Relaxed point defects in PbTeO4 (Pbcn)

Each is one defect in a periodic cell, named by the atoms that it adds and removes. Nearby atoms may have rearranged, and its site needn't be the most stable one. Unless it was free, the lattice is the bulk crystal's, which may come from another functional.

One interstitial Pb atom (O64Pb17Te16, charge +2), loosely relaxed in r2SCAN:
97
Lattice="11.5847 0 0 5.7924 0 -10.1117 0 13.0384 0" pbc="T T T"
O 13.437 0.508 -9.755
O 7.66 0.651 -9.754
O 12.663 7.07 -9.824
O 6.731 7.123 -9.738
O 6.757 4.344 -9.641
O 13.28 10.796 -9.469
O 12.876 4.333 -9.441
O 7.482 10.885 -9.444
Pb 5.448 2.187 -8.874
Pb 8.685 3.217 -8.859
Te 5.682 5.663 -8.864
Pb 14.477 8.699 -8.855
Pb 8.686 8.751 -8.852
Pb 11.92 2.175 -8.808
Te 11.685 5.655 -8.832
Te 14.475 12.074 -8.849
Te 8.687 12.173 -8.849
O 16.067 4.347 -8.26
O 15.661 10.789 -8.224
O 9.882 10.878 -8.247
O 10.601 4.343 -8.054
O 10.644 7.121 -7.96
O 15.525 0.499 -7.946
O 9.727 0.645 -7.948
O 4.712 7.086 -7.875
O 6.818 5.896 -7.286
O 12.77 6.058 -7.253
O 7.658 12.525 -7.22
O 13.423 12.493 -7.244
O 7.552 2.245 -6.878
O 13.338 2.201 -6.936
O 7.061 8.661 -6.881
O 12.866 8.797 -6.891
Te 8.707 0.894 -6.282
Te 14.501 0.862 -6.316
Pb 14.554 4.323 -6.281
Te 5.851 7.365 -6.306
Te 11.678 7.479 -6.339
Pb 5.822 10.766 -6.323
Pb 11.596 10.845 -6.311
O 4.126 2.166 -5.761
Pb 8.812 4.365 -5.686
O 10.456 8.745 -5.722
O 9.897 2.188 -5.638
O 4.721 8.674 -5.609
O 10.651 6.01 -5.469
O 4.795 5.899 -5.431
O 3.945 12.454 -5.413
O 9.753 12.493 -5.399
O 7.652 0.54 -4.684
O 13.432 0.536 -4.716
O 6.912 6.91 -4.705
O 12.685 7.091 -4.681
O 7.494 10.833 -4.418
O 13.282 10.811 -4.39
O 7.015 4.192 -4.214
O 12.886 4.366 -4.125
Pb 8.679 8.734 -3.852
Pb 5.794 2.07 -3.789
Pb 11.588 2.153 -3.785
Te 5.789 5.545 -3.796
Te 11.582 5.689 -3.792
Te 2.891 12.108 -3.799
Te 8.691 12.112 -3.789
Pb 2.906 8.732 -3.749
O 10.278 4.369 -3.452
O 4.557 4.195 -3.386
O 4.079 10.822 -3.169
O 9.876 10.808 -3.196
O 3.945 0.525 -2.905
O 9.746 0.53 -2.868
O 4.669 6.911 -2.882
O 10.486 7.1 -2.906
O 6.781 5.887 -2.157
O 1.832 12.497 -2.189
O 7.634 12.464 -2.177
O 12.514 6.012 -2.115
O 1.709 2.192 -1.952
O 6.873 8.662 -1.978
Pb 2.776 4.372 -1.902
O 1.135 8.747 -1.867
O 7.474 2.174 -1.833
Te 2.891 0.89 -1.309
Te 8.674 0.862 -1.271
Pb 8.611 4.326 -1.291
Te 5.735 7.361 -1.282
Pb 5.767 10.76 -1.278
Pb 11.574 10.85 -1.286
Te 11.493 7.488 -1.249
O 4.058 2.23 -0.715
O 9.844 2.195 -0.65
O 4.531 8.661 -0.703
O 10.311 8.81 -0.694
O 3.927 12.512 -0.367
O 4.759 5.896 -0.301
O 10.393 6.072 -0.334
O 9.737 12.483 -0.343

One interstitial Te atom (O64Pb16Te17, charge +6), loosely relaxed in r2SCAN:
97
Lattice="11.5847 0 0 5.7924 0 -10.1117 0 13.0384 0" pbc="T T T"
O 13.345 0.16 -9.789
O 7.686 0.781 -9.776
O 12.757 7.112 -9.777
O 6.634 7.117 -9.658
O 12.654 4.274 -9.492
O 13.319 10.429 -9.497
O 7.416 11.027 -9.399
O 7.077 4.416 -9.288
Pb 11.956 1.97 -8.997
Te 8.627 3.284 -8.945
Te 11.607 5.661 -8.893
Pb 14.453 8.595 -8.855
Pb 8.643 8.88 -8.851
Te 14.464 11.817 -8.879
Te 8.676 12.287 -8.864
Pb 5.369 1.995 -8.751
Te 5.651 5.693 -8.741
O 10.113 4.366 -8.288
O 16.155 4.292 -8.196
O 15.587 10.429 -8.229
O 9.817 10.987 -8.185
O 15.604 0.158 -7.995
O 9.839 0.77 -8.014
O 4.533 7.15 -7.864
O 10.651 7.071 -7.95
O 12.679 5.824 -7.265
O 13.461 12.273 -7.277
O 7.89 2.585 -7.231
O 6.688 6.028 -7.171
O 7.691 12.828 -7.245
O 13.469 2.033 -7.139
O 13.114 8.575 -7.101
O 6.944 8.738 -6.897
Te 14.557 0.709 -6.393
Te 11.799 7.383 -6.368
Pb 5.88 10.874 -6.415
Te 8.89 1.061 -6.344
Pb 14.603 4.176 -6.216
Te 5.72 7.499 -6.233
Pb 11.574 10.92 -6.225
O 4.256 1.997 -5.943
O 10.701 8.754 -5.806
O 9.96 2.399 -5.651
Pb 8.787 4.576 -5.614
O 4.633 8.837 -5.547
O 4.695 6.019 -5.382
O 10.69 6.033 -5.437
O 3.938 12.333 -5.402
O 9.882 12.665 -5.445
O 13.467 0.527 -4.788
O 7.766 0.761 -4.786
O 6.848 7.017 -4.687
O 12.759 7.073 -4.692
O 7.586 10.957 -4.634
O 13.219 10.827 -4.293
O 6.988 4.254 -4.187
O 12.91 4.399 -4.076
Pb 8.667 8.812 -3.907
Te 8.747 12.208 -3.895
Pb 11.639 2.19 -3.759
Te 5.767 5.621 -3.785
Te 2.87 12.121 -3.778
Pb 5.81 2.077 -3.749
Te 11.597 5.711 -3.745
Pb 2.924 8.754 -3.694
O 4.538 4.242 -3.43
O 10.293 4.399 -3.392
O 9.929 10.878 -3.346
O 4.019 10.833 -3.075
O 3.96 0.549 -2.931
O 10.428 7.107 -2.864
O 9.75 0.562 -2.835
O 4.693 6.996 -2.849
O 7.629 12.433 -2.31
O 6.811 5.954 -2.155
O 1.805 12.614 -2.194
O 12.495 6.062 -2.059
O 1.805 2.314 -1.99
O 6.956 8.757 -2.019
Pb 2.83 4.484 -1.941
O 7.404 2.057 -1.69
O 12.466 8.789 -1.708
Pb 11.628 10.977 -1.424
Te 2.93 0.973 -1.336
Pb 8.565 4.23 -1.334
Te 5.825 7.469 -1.305
Pb 5.723 10.835 -1.306
Te 8.635 0.723 -1.242
Te 11.356 7.42 -1.166
O 4.146 2.266 -0.712
O 4.633 8.752 -0.67
O 9.744 2.021 -0.466
O 10.009 8.603 -0.479
O 9.678 12.246 -0.382
O 3.914 12.567 -0.382
O 10.427 5.871 -0.289
O 4.789 6.03 -0.348

One interstitial Te atom (O64Pb16Te17, charge +4), loosely relaxed in r2SCAN:
97
Lattice="11.5847 0 0 5.7924 0 -10.1117 0 13.0384 0" pbc="T T T"
O 13.409 0.46 -9.785
O 7.625 0.679 -9.761
O 12.514 7.017 -9.758
O 6.885 7.055 -9.713
O 13.262 10.753 -9.476
O 12.554 4.233 -9.447
O 7.209 4.332 -9.389
O 7.427 10.943 -9.379
Pb 5.394 2.038 -8.917
Te 8.632 3.06 -8.905
Te 11.458 5.613 -8.888
Pb 14.456 8.654 -8.875
Te 14.457 12.03 -8.864
Te 8.661 12.219 -8.85
Pb 11.936 2.007 -8.796
Te 5.84 5.66 -8.789
Pb 8.669 8.793 -8.825
O 10.051 4.226 -8.282
O 16.309 4.271 -8.257
O 15.645 10.749 -8.245
O 9.878 10.98 -8.216
O 15.515 0.467 -7.959
O 9.738 0.772 -8.005
O 10.407 6.957 -7.919
O 4.792 7.056 -7.892
O 13.412 12.483 -7.26
O 12.494 5.834 -7.25
O 6.907 5.934 -7.197
O 7.671 12.687 -7.222
O 7.745 2.437 -7.107
O 13.354 2.188 -6.952
O 12.743 8.648 -7.002
O 7.069 8.686 -6.872
Pb 5.826 10.793 -6.378
Te 14.502 0.839 -6.312
Te 8.802 0.973 -6.296
Pb 14.544 4.302 -6.253
Te 5.855 7.41 -6.277
Te 11.56 7.382 -6.345
Pb 11.6 10.773 -6.31
O 4.129 2.155 -5.779
O 10.366 8.683 -5.757
O 9.914 2.308 -5.652
Pb 8.702 4.506 -5.7
O 4.702 8.717 -5.634
O 4.808 5.93 -5.437
O 10.56 5.967 -5.373
O 3.943 12.441 -5.41
O 9.819 12.576 -5.432
O 7.692 0.666 -4.751
O 13.432 0.534 -4.718
O 6.911 6.952 -4.667
O 12.638 7.052 -4.729
O 7.544 10.892 -4.507
O 13.264 10.809 -4.402
O 7.016 4.219 -4.163
O 12.885 4.353 -4.19
Pb 5.789 2.07 -3.767
Pb 11.593 2.168 -3.785
Te 5.779 5.578 -3.786
Te 11.597 5.661 -3.754
Pb 2.878 8.731 -3.764
Pb 8.698 8.768 -3.817
Te 2.87 12.102 -3.802
Te 8.722 12.159 -3.84
O 4.541 4.211 -3.44
O 10.348 4.342 -3.265
O 9.903 10.857 -3.236
O 4.047 10.824 -3.148
O 3.928 0.553 -2.892
O 9.743 0.567 -2.885
O 4.646 6.939 -2.892
O 10.538 7.076 -2.844
O 1.802 12.508 -2.194
O 7.626 12.483 -2.244
O 6.727 5.89 -2.116
O 12.634 6.032 -2.145
O 1.696 2.221 -1.936
Pb 2.833 4.408 -1.934
O 6.876 8.664 -1.911
O 7.471 2.185 -1.834
O 1.195 8.743 -1.805
Te 8.655 0.848 -1.295
Te 2.852 0.895 -1.327
Pb 8.632 4.322 -1.328
Te 5.688 7.383 -1.275
Pb 5.748 10.766 -1.27
Pb 11.565 10.818 -1.274
Te 11.589 7.442 -1.214
O 4.494 8.683 -0.692
O 9.807 2.185 -0.63
O 4 2.259 -0.628
O 10.379 8.71 -0.61
O 4.6 5.913 -0.359
O 3.892 12.546 -0.372
O 9.719 12.476 -0.357
O 10.621 5.905 -0.323

One interstitial Te atom (O64Pb16Te17, charge +3, atomic moments summing to 0.9 μB), loosely relaxed in r2SCAN:
97
Lattice="11.5847 0 0 5.7924 0 -10.1117 0 13.0384 0" pbc="T T T"
O 7.519 0.483 -9.804
O 13.376 0.479 -9.781
O 12.602 7.038 -9.822
O 6.84 7.095 -9.721
O 13.253 10.764 -9.472
O 12.781 4.257 -9.448
O 7.089 4.373 -9.419
O 7.417 10.812 -9.357
Pb 5.332 2.096 -8.921
Te 8.423 2.914 -8.911
Te 11.616 5.659 -8.857
Te 8.619 12.132 -8.856
Te 14.442 12.051 -8.873
Pb 11.877 2.092 -8.828
Te 5.803 5.68 -8.8
Pb 8.715 8.711 -8.818
Pb 14.462 8.676 -8.837
O 9.787 3.932 -8.262
O 16.225 4.321 -8.258
O 15.654 10.786 -8.265
O 9.864 10.928 -8.213
O 15.494 0.498 -7.981
O 9.651 0.753 -8.034
O 4.781 7.089 -7.885
O 10.59 7.183 -7.873
O 13.417 12.493 -7.257
O 6.887 5.942 -7.211
O 12.783 6.087 -7.249
O 7.647 12.602 -7.215
O 13.326 2.203 -6.958
O 7.65 2.364 -7.034
O 7.085 8.689 -6.852
O 12.889 8.81 -6.863
Pb 5.829 10.783 -6.357
Te 8.755 0.926 -6.299
Te 14.488 0.87 -6.328
Pb 14.538 4.351 -6.269
Te 5.867 7.407 -6.277
Te 11.712 7.478 -6.307
Pb 11.625 10.831 -6.273
O 4.133 2.174 -5.811
Pb 8.796 4.473 -5.721
O 9.878 2.247 -5.635
O 4.711 8.71 -5.624
O 10.523 8.739 -5.61
O 10.706 5.97 -5.453
O 4.8 5.928 -5.444
O 3.953 12.48 -5.428
O 9.78 12.546 -5.42
O 13.432 0.55 -4.727
O 7.648 0.617 -4.749
O 6.914 6.941 -4.675
O 12.732 7.068 -4.664
O 7.522 10.866 -4.476
O 13.296 10.816 -4.432
O 6.981 4.194 -4.253
O 12.936 4.341 -4.17
Pb 5.767 2.08 -3.805
Pb 11.591 2.175 -3.778
Te 5.783 5.56 -3.806
Te 11.645 5.658 -3.776
Pb 2.913 8.741 -3.761
Pb 8.725 8.754 -3.816
Te 2.886 12.118 -3.827
Te 8.692 12.147 -3.821
O 4.539 4.212 -3.399
O 10.366 4.343 -3.36
O 4.084 10.854 -3.186
O 9.88 10.861 -3.198
O 3.906 0.56 -2.878
O 9.7 0.581 -2.885
O 4.662 6.938 -2.922
O 10.549 7.056 -2.877
O 6.75 5.876 -2.155
O 1.791 12.469 -2.234
O 7.591 12.493 -2.237
O 12.624 6.005 -2.121
O 6.873 8.661 -1.957
O 1.67 2.186 -1.895
Pb 2.858 4.407 -1.851
O 7.427 2.199 -1.83
O 1.168 8.744 -1.84
Te 2.813 0.836 -1.307
Te 8.612 0.864 -1.294
Pb 8.597 4.345 -1.291
Te 5.697 7.377 -1.302
Pb 5.745 10.76 -1.282
Te 11.569 7.444 -1.234
Pb 11.561 10.809 -1.234
O 4.513 8.696 -0.723
O 10.348 8.719 -0.656
O 3.957 2.166 -0.552
O 9.769 2.2 -0.631
O 4.664 5.952 -0.382
O 3.856 12.466 -0.378
O 9.688 12.494 -0.372
O 10.57 5.943 -0.326

O in place of one Pb atom (O65Pb15Te16, charge -2), loosely relaxed in r2SCAN:
96
Lattice="11.5847 0 0 5.7924 0 -10.1117 0 13.0384 0" pbc="T T T"
O 7.662 0.48 -9.757
O 13.458 0.591 -9.782
O 12.663 6.988 -9.766
O 6.733 7.042 -9.717
O 12.771 4.24 -9.462
O 7.499 10.764 -9.472
O 13.235 10.898 -9.448
O 6.655 4.201 -9.33
O 8.061 4.451 -8.995
Pb 14.426 8.783 -8.953
Pb 8.666 8.675 -8.873
Te 8.688 12.089 -8.871
Te 14.482 12.173 -8.855
Pb 11.602 2.152 -8.795
Te 11.625 5.561 -8.827
Te 5.512 5.698 -8.8
O 15.737 4.578 -8.315
O 9.869 10.738 -8.301
O 15.621 10.806 -8.265
O 10.516 4.246 -8.135
O 9.795 0.427 -7.936
O 15.545 0.513 -7.93
O 10.565 7.023 -7.944
O 4.651 7.266 -7.903
O 6.618 5.962 -7.195
O 12.673 5.951 -7.22
O 7.695 12.392 -7.229
O 13.4 12.513 -7.249
O 13.319 2.209 -6.958
O 7.553 2.115 -6.857
O 6.968 8.72 -6.888
O 12.79 8.691 -6.944
Pb 8.56 4.222 -6.626
Pb 11.586 10.811 -6.408
Pb 5.799 10.89 -6.365
Te 8.744 0.826 -6.314
Te 14.492 0.893 -6.338
Pb 14.465 4.265 -6.258
Te 11.597 7.395 -6.322
Te 5.721 7.478 -6.269
O 10.01 2.051 -5.719
O 10.412 8.722 -5.748
O 4.049 2.183 -5.646
O 4.614 8.828 -5.621
O 10.523 5.987 -5.408
O 4.618 6.067 -5.365
O 9.726 12.333 -5.409
O 3.933 12.46 -5.411
O 7.658 0.437 -4.712
O 13.418 0.533 -4.722
O 6.776 7.058 -4.684
O 12.637 7.054 -4.696
O 6.866 4.303 -4.504
O 7.437 10.745 -4.396
O 13.275 10.818 -4.418
O 12.709 4.301 -4.348
Pb 5.814 2.188 -3.876
Te 5.728 5.587 -3.806
Te 11.541 5.629 -3.776
Pb 2.884 8.742 -3.786
Pb 8.664 8.654 -3.846
Te 8.657 12.032 -3.798
Te 2.873 12.133 -3.8
Pb 11.508 2.22 -3.654
O 4.553 4.275 -3.204
O 9.801 10.703 -3.151
O 4.042 10.808 -3.174
O 10.34 4.366 -3.128
O 9.734 0.405 -2.924
O 3.947 0.505 -2.877
O 10.539 7.145 -2.903
O 4.707 7.031 -2.839
O 6.81 5.902 -2.198
O 7.61 12.44 -2.184
O 1.834 12.469 -2.185
O 12.575 5.985 -2.142
O 7.465 2.149 -1.935
O 1.754 2.169 -1.907
O 6.997 8.65 -1.852
O 1.219 8.731 -1.809
Te 8.69 0.872 -1.323
Te 5.799 7.348 -1.252
Te 11.56 7.453 -1.258
Pb 5.781 10.793 -1.279
Te 2.9 0.869 -1.246
Pb 2.891 4.239 -1.231
Pb 8.725 4.205 -1.175
Pb 11.579 10.866 -1.25
O 9.926 2.167 -0.886
O 4.112 2.164 -0.655
O 10.405 8.797 -0.662
O 4.631 8.664 -0.618
O 10.393 6.094 -0.386
O 3.971 12.427 -0.375
O 9.702 12.443 -0.384
O 4.759 5.898 -0.325

O in place of one Pb atom (O65Pb15Te16, charge -1, atomic moments summing to 0.9 μB), loosely relaxed in r2SCAN:
96
Lattice="11.5847 0 0 5.7924 0 -10.1117 0 13.0384 0" pbc="T T T"
O 7.681 0.565 -9.775
O 13.457 0.557 -9.782
O 6.729 6.991 -9.69
O 12.633 6.97 -9.741
O 7.497 10.832 -9.481
O 6.565 4.166 -9.368
O 12.736 4.228 -9.449
O 13.227 10.882 -9.444
O 7.902 4.359 -9.183
Pb 14.383 8.783 -8.982
Pb 8.675 8.738 -8.886
Te 8.686 12.153 -8.878
Pb 11.614 2.144 -8.821
Te 11.578 5.543 -8.819
Te 5.451 5.761 -8.773
Te 14.478 12.151 -8.846
O 15.751 4.555 -8.31
O 9.862 10.804 -8.294
O 10.435 4.231 -8.162
O 15.603 10.777 -8.248
O 9.769 0.511 -7.927
O 15.547 0.495 -7.931
O 10.531 7.008 -7.933
O 4.612 7.285 -7.871
O 6.6 5.929 -7.212
O 12.63 5.911 -7.21
O 7.676 12.455 -7.242
O 13.393 12.497 -7.243
O 13.325 2.201 -6.959
O 6.975 8.705 -6.92
O 12.775 8.668 -6.943
O 7.533 2.178 -6.829
Pb 8.622 4.208 -6.417
Pb 11.587 10.795 -6.379
Pb 5.793 10.889 -6.386
Te 8.716 0.859 -6.307
Te 14.491 0.873 -6.342
Te 11.582 7.373 -6.318
Te 5.739 7.483 -6.262
Pb 14.454 4.248 -6.246
O 9.923 2.149 -5.679
O 10.397 8.695 -5.731
O 4.044 2.165 -5.642
O 4.652 8.833 -5.586
O 10.519 5.952 -5.389
O 4.647 6.067 -5.354
O 3.931 12.439 -5.41
O 9.744 12.408 -5.422
O 7.643 0.448 -4.707
O 13.422 0.529 -4.723
O 6.822 7.049 -4.698
O 12.633 7.03 -4.694
O 6.894 4.3 -4.48
O 7.48 10.748 -4.436
O 13.255 10.823 -4.383
O 12.732 4.283 -4.322
Pb 5.84 2.132 -3.897
Te 5.765 5.61 -3.803
Te 11.552 5.613 -3.764
Pb 2.885 8.748 -3.782
Pb 8.693 8.668 -3.829
Te 8.679 12.04 -3.816
Te 2.871 12.134 -3.795
Pb 11.526 2.201 -3.655
O 4.576 4.274 -3.231
O 9.847 10.718 -3.197
O 4.027 10.807 -3.153
O 10.346 4.343 -3.132
O 9.742 0.408 -2.921
O 3.969 0.507 -2.891
O 10.564 7.13 -2.891
O 4.724 7.029 -2.842
O 6.818 5.898 -2.186
O 7.626 12.406 -2.198
O 1.838 12.522 -2.18
O 12.574 5.947 -2.115
O 1.827 2.231 -1.973
O 7.473 2.119 -1.935
O 7.002 8.648 -1.818
O 1.27 8.696 -1.77
Pb 3.03 4.24 -1.449
Te 8.691 0.838 -1.316
Te 2.931 0.9 -1.264
Pb 5.779 10.797 -1.268
Pb 11.589 10.868 -1.274
Pb 8.717 4.171 -1.156
Te 5.797 7.348 -1.235
Te 11.581 7.442 -1.249
O 9.907 2.142 -0.844
O 4.144 2.219 -0.714
O 10.432 8.795 -0.668
O 4.621 8.663 -0.617
O 10.377 6.092 -0.372
O 9.704 12.41 -0.379
O 3.993 12.488 -0.366
O 4.737 5.889 -0.335

O in place of one Te atom (O65Pb16Te15, charge +2), loosely relaxed in r2SCAN:
96
Lattice="11.5847 0 0 5.7924 0 -10.1117 0 13.0384 0" pbc="T T T"
O 7.395 7.279 -9.862
O 7.618 0.506 -9.828
O 13.476 0.632 -9.779
O 7.648 4.01 -9.78
O 12.337 7.066 -9.62
O 7.477 10.677 -9.529
O 13.295 10.912 -9.465
O 12.557 4.317 -9.37
Pb 6.204 2.41 -9.089
O 5.293 5.572 -9.111
Pb 14.627 8.751 -8.856
Te 8.634 12.025 -8.888
Te 14.509 12.196 -8.853
O 16.18 4.505 -8.849
Pb 8.584 8.707 -8.805
Pb 11.597 2.205 -8.689
Te 11.352 5.594 -8.742
O 9.716 10.578 -8.239
O 15.65 10.84 -8.229
O 10.222 4.297 -8.05
O 9.764 0.322 -7.967
O 15.594 0.6 -7.969
O 10.253 7.134 -7.815
O 4.651 7.179 -7.832
O 7.589 12.425 -7.306
O 13.467 12.578 -7.241
O 7.563 2.147 -7.054
O 6.893 5.829 -7.059
O 12.379 5.982 -7.147
O 7.205 8.635 -7.076
O 13.328 2.274 -6.931
O 12.651 8.71 -6.877
Te 8.703 0.815 -6.372
Te 14.558 0.973 -6.356
Te 5.912 7.258 -6.416
Pb 11.648 10.846 -6.361
Pb 8.547 4.389 -6.276
Pb 14.344 4.388 -6.261
Pb 5.807 10.826 -6.305
Te 11.428 7.457 -6.218
O 9.937 2.069 -5.79
O 4.905 8.72 -5.767
O 4.086 2.32 -5.695
O 10.335 8.812 -5.541
O 9.673 12.366 -5.433
O 4.013 12.548 -5.439
O 4.603 5.992 -5.291
O 10.423 6.041 -5.218
O 7.607 0.498 -4.769
O 13.512 0.608 -4.73
O 12.608 7.06 -4.688
O 6.75 7.072 -4.589
O 12.762 4.312 -4.466
O 13.269 10.905 -4.491
O 7.456 10.759 -4.336
O 6.687 4.319 -4.171
Pb 2.889 8.761 -4.03
Pb 11.559 2.178 -3.866
Te 2.922 12.156 -3.855
Pb 5.809 2.14 -3.786
Te 8.65 12.095 -3.795
Te 11.647 5.631 -3.709
Te 5.595 5.736 -3.675
Pb 8.681 8.685 -3.72
O 4.063 10.807 -3.268
O 10.515 4.295 -3.054
O 9.812 10.78 -3.142
O 4.03 0.485 -2.873
O 9.738 0.5 -2.929
O 4.319 4.376 -2.948
O 4.493 7.149 -2.75
O 10.737 7.035 -2.656
O 1.321 5.92 -2.17
O 1.858 12.533 -2.238
O 7.612 12.525 -2.187
O 1.324 8.831 -2.121
O 1.846 2.247 -1.983
O 6.578 6.018 -2.024
O 7.574 2.242 -1.945
O 6.676 8.747 -1.698
Pb 11.59 10.844 -1.409
Te 2.944 0.87 -1.311
Te 8.733 0.919 -1.291
Pb 2.994 4.185 -1.301
Pb 8.691 4.267 -1.293
Pb 5.843 10.915 -1.267
Te 11.995 7.499 -1.198
Te 5.514 7.432 -1.104
O 4.15 2.184 -0.706
O 9.941 2.236 -0.742
O 10.752 8.72 -0.503
O 10.815 5.949 -0.36
O 4.313 8.711 -0.364
O 3.912 12.409 -0.358
O 9.755 12.505 -0.379
O 4.463 5.9 -0.259

O in place of one Te atom (O65Pb16Te15, charge -2, atomic moments summing to 1.8 μB), loosely relaxed in r2SCAN:
96
Lattice="11.5847 0 0 5.7924 0 -10.1117 0 13.0384 0" pbc="T T T"
O 6.998 7.25 -9.927
O 7.744 0.555 -9.779
O 13.411 0.591 -9.764
O 12.654 7.029 -9.751
O 7.588 10.83 -9.514
O 13.226 10.871 -9.462
O 12.797 4.294 -9.428
O 6.927 4.007 -9.187
Pb 5.806 1.807 -8.858
Te 11.588 5.594 -8.854
Pb 14.703 8.621 -8.904
Te 8.769 12.116 -8.863
Pb 11.582 2.226 -8.844
O 5.827 4.777 -8.849
Pb 8.451 8.596 -8.787
Te 14.418 12.143 -8.835
O 4.82 4.004 -8.322
O 10.375 4.298 -8.282
O 9.963 10.841 -8.247
O 15.599 10.851 -8.196
O 10.522 7.035 -7.965
O 9.772 0.559 -7.925
O 15.444 0.579 -7.903
O 4.597 7.286 -7.793
O 7.673 12.475 -7.27
O 12.614 5.946 -7.23
O 13.346 12.541 -7.231
O 7.04 6.233 -7.119
O 12.744 8.713 -6.961
O 7.452 2.158 -6.933
O 13.213 2.255 -6.868
O 6.949 8.901 -6.926
Pb 8.44 4.468 -6.465
Te 5.811 7.447 -6.396
Te 11.559 7.412 -6.351
Pb 11.568 10.781 -6.356
Te 8.691 0.899 -6.325
Te 14.403 0.937 -6.29
Pb 14.419 4.375 -6.233
Pb 5.783 10.811 -6.204
O 4 2.24 -5.668
O 9.848 2.206 -5.696
O 10.361 8.711 -5.744
O 4.773 8.78 -5.495
O 4.742 5.968 -5.395
O 10.508 5.97 -5.437
O 3.884 12.525 -5.421
O 9.73 12.479 -5.403
O 12.64 7.054 -4.76
O 7.63 0.528 -4.708
O 13.379 0.552 -4.671
O 6.815 7.124 -4.635
O 12.734 4.333 -4.454
O 6.961 4.34 -4.434
O 7.489 10.829 -4.362
O 13.279 10.843 -4.378
Pb 5.849 2.26 -3.767
Pb 11.511 2.253 -3.837
Te 5.797 5.673 -3.809
Te 11.558 5.666 -3.799
Pb 2.892 8.728 -3.797
Pb 8.683 8.678 -3.799
Te 2.891 12.144 -3.79
Te 8.686 12.135 -3.78
O 4.619 4.339 -3.155
O 10.389 4.331 -3.187
O 4.089 10.842 -3.204
O 9.875 10.826 -3.191
O 10.541 7.108 -2.955
O 9.746 0.544 -2.873
O 3.988 0.556 -2.915
O 4.723 7.058 -2.833
O 12.619 5.944 -2.213
O 6.854 5.965 -2.172
O 1.902 12.519 -2.156
O 7.648 12.499 -2.161
O 12.591 8.758 -2.097
O 1.779 2.231 -1.885
O 7.524 2.227 -1.902
O 7.017 8.704 -1.855
Pb 11.597 10.783 -1.37
Te 2.975 0.928 -1.288
Te 8.688 0.931 -1.258
Pb 2.944 4.371 -1.336
Pb 8.894 4.485 -1.192
Te 5.813 7.412 -1.247
Te 11.559 7.418 -1.197
Pb 5.812 10.781 -1.24
O 4.165 2.249 -0.713
O 9.91 2.212 -0.656
O 10.424 8.867 -0.651
O 4.637 8.714 -0.629
O 10.346 6.184 -0.475
O 4.766 5.943 -0.366
O 4.043 12.531 -0.357
O 9.724 12.522 -0.31

O in place of one Te atom (O65Pb16Te15, charge -4), loosely relaxed in r2SCAN:
96
Lattice="11.5847 0 0 5.7924 0 -10.1117 0 13.0384 0" pbc="T T T"
O 7.178 7.014 -10.05
O 13.41 0.527 -9.76
O 12.644 7.016 -9.762
O 7.686 0.554 -9.732
O 7.62 10.825 -9.604
O 12.807 4.29 -9.376
O 13.115 10.866 -9.291
Pb 14.8 8.504 -8.993
Pb 11.563 2.224 -8.869
Te 11.573 5.6 -8.874
Te 8.769 12.106 -8.911
Pb 5.775 1.896 -8.844
O 6.909 4.049 -8.799
O 16.125 4.023 -8.789
Te 14.404 12.099 -8.79
O 5.715 4.892 -8.707
Pb 8.385 8.468 -8.724
O 10.317 4.309 -8.37
O 10.058 10.866 -8.42
O 15.553 10.803 -8.118
O 10.516 7.027 -7.971
O 9.771 0.525 -7.924
O 15.49 0.526 -7.935
O 4.502 7.169 -7.709
O 7.728 12.343 -7.269
O 12.581 5.916 -7.237
O 13.373 12.609 -7.183
O 7.202 6.456 -7.125
O 6.746 8.996 -7.075
O 13.338 2.339 -7.04
O 12.765 8.669 -6.966
O 7.437 2.019 -6.856
Pb 14.685 4.459 -6.69
Pb 8.305 4.478 -6.608
Pb 11.604 10.758 -6.524
Te 5.788 7.469 -6.409
Te 8.715 0.791 -6.292
Te 14.459 1.032 -6.343
Te 11.563 7.396 -6.344
Pb 5.73 10.829 -6.168
O 4.127 2.333 -5.852
O 10.368 8.726 -5.781
O 9.892 2.066 -5.653
O 4.74 8.779 -5.472
O 4.82 5.91 -5.443
O 10.47 6.008 -5.424
O 9.75 12.329 -5.408
O 3.919 12.674 -5.379
O 12.667 7.026 -4.773
O 7.641 0.368 -4.696
O 13.424 0.763 -4.703
O 6.781 7.17 -4.636
O 12.62 4.274 -4.539
O 7.038 4.383 -4.503
O 7.523 10.67 -4.416
O 13.275 11.018 -4.377
Pb 5.883 2.323 -3.835
Te 11.561 5.635 -3.823
Te 5.832 5.656 -3.813
Pb 8.7 8.56 -3.792
Pb 2.909 8.833 -3.811
Te 8.692 11.979 -3.787
Te 2.877 12.322 -3.773
Pb 11.477 2.306 -3.739
O 9.858 10.673 -3.156
O 4.061 11.02 -3.154
O 4.744 4.303 -3.142
O 10.356 4.377 -3.114
O 10.658 7.165 -2.976
O 9.734 0.377 -2.885
O 3.917 0.783 -2.877
O 4.731 7.057 -2.866
O 12.615 5.86 -2.215
O 6.904 6.006 -2.192
O 7.631 12.33 -2.168
O 1.836 12.707 -2.176
O 12.717 8.731 -2.093
O 7.483 2.068 -1.917
O 7.019 8.733 -1.824
O 1.631 2.368 -1.679
Pb 11.696 10.784 -1.417
Te 8.664 0.792 -1.287
Te 5.817 7.402 -1.279
Te 2.899 1.073 -1.225
Te 11.652 7.404 -1.202
Pb 5.759 10.762 -1.069
Pb 9.065 4.458 -0.957
O 9.939 2.026 -0.726
Pb 2.556 4.56 -0.712
O 4.616 8.673 -0.649
O 4.044 2.36 -0.54
O 10.263 6.367 -0.502
O 10.729 8.925 -0.479
O 4.772 5.931 -0.397
O 3.998 12.636 -0.402
O 9.661 12.351 -0.312
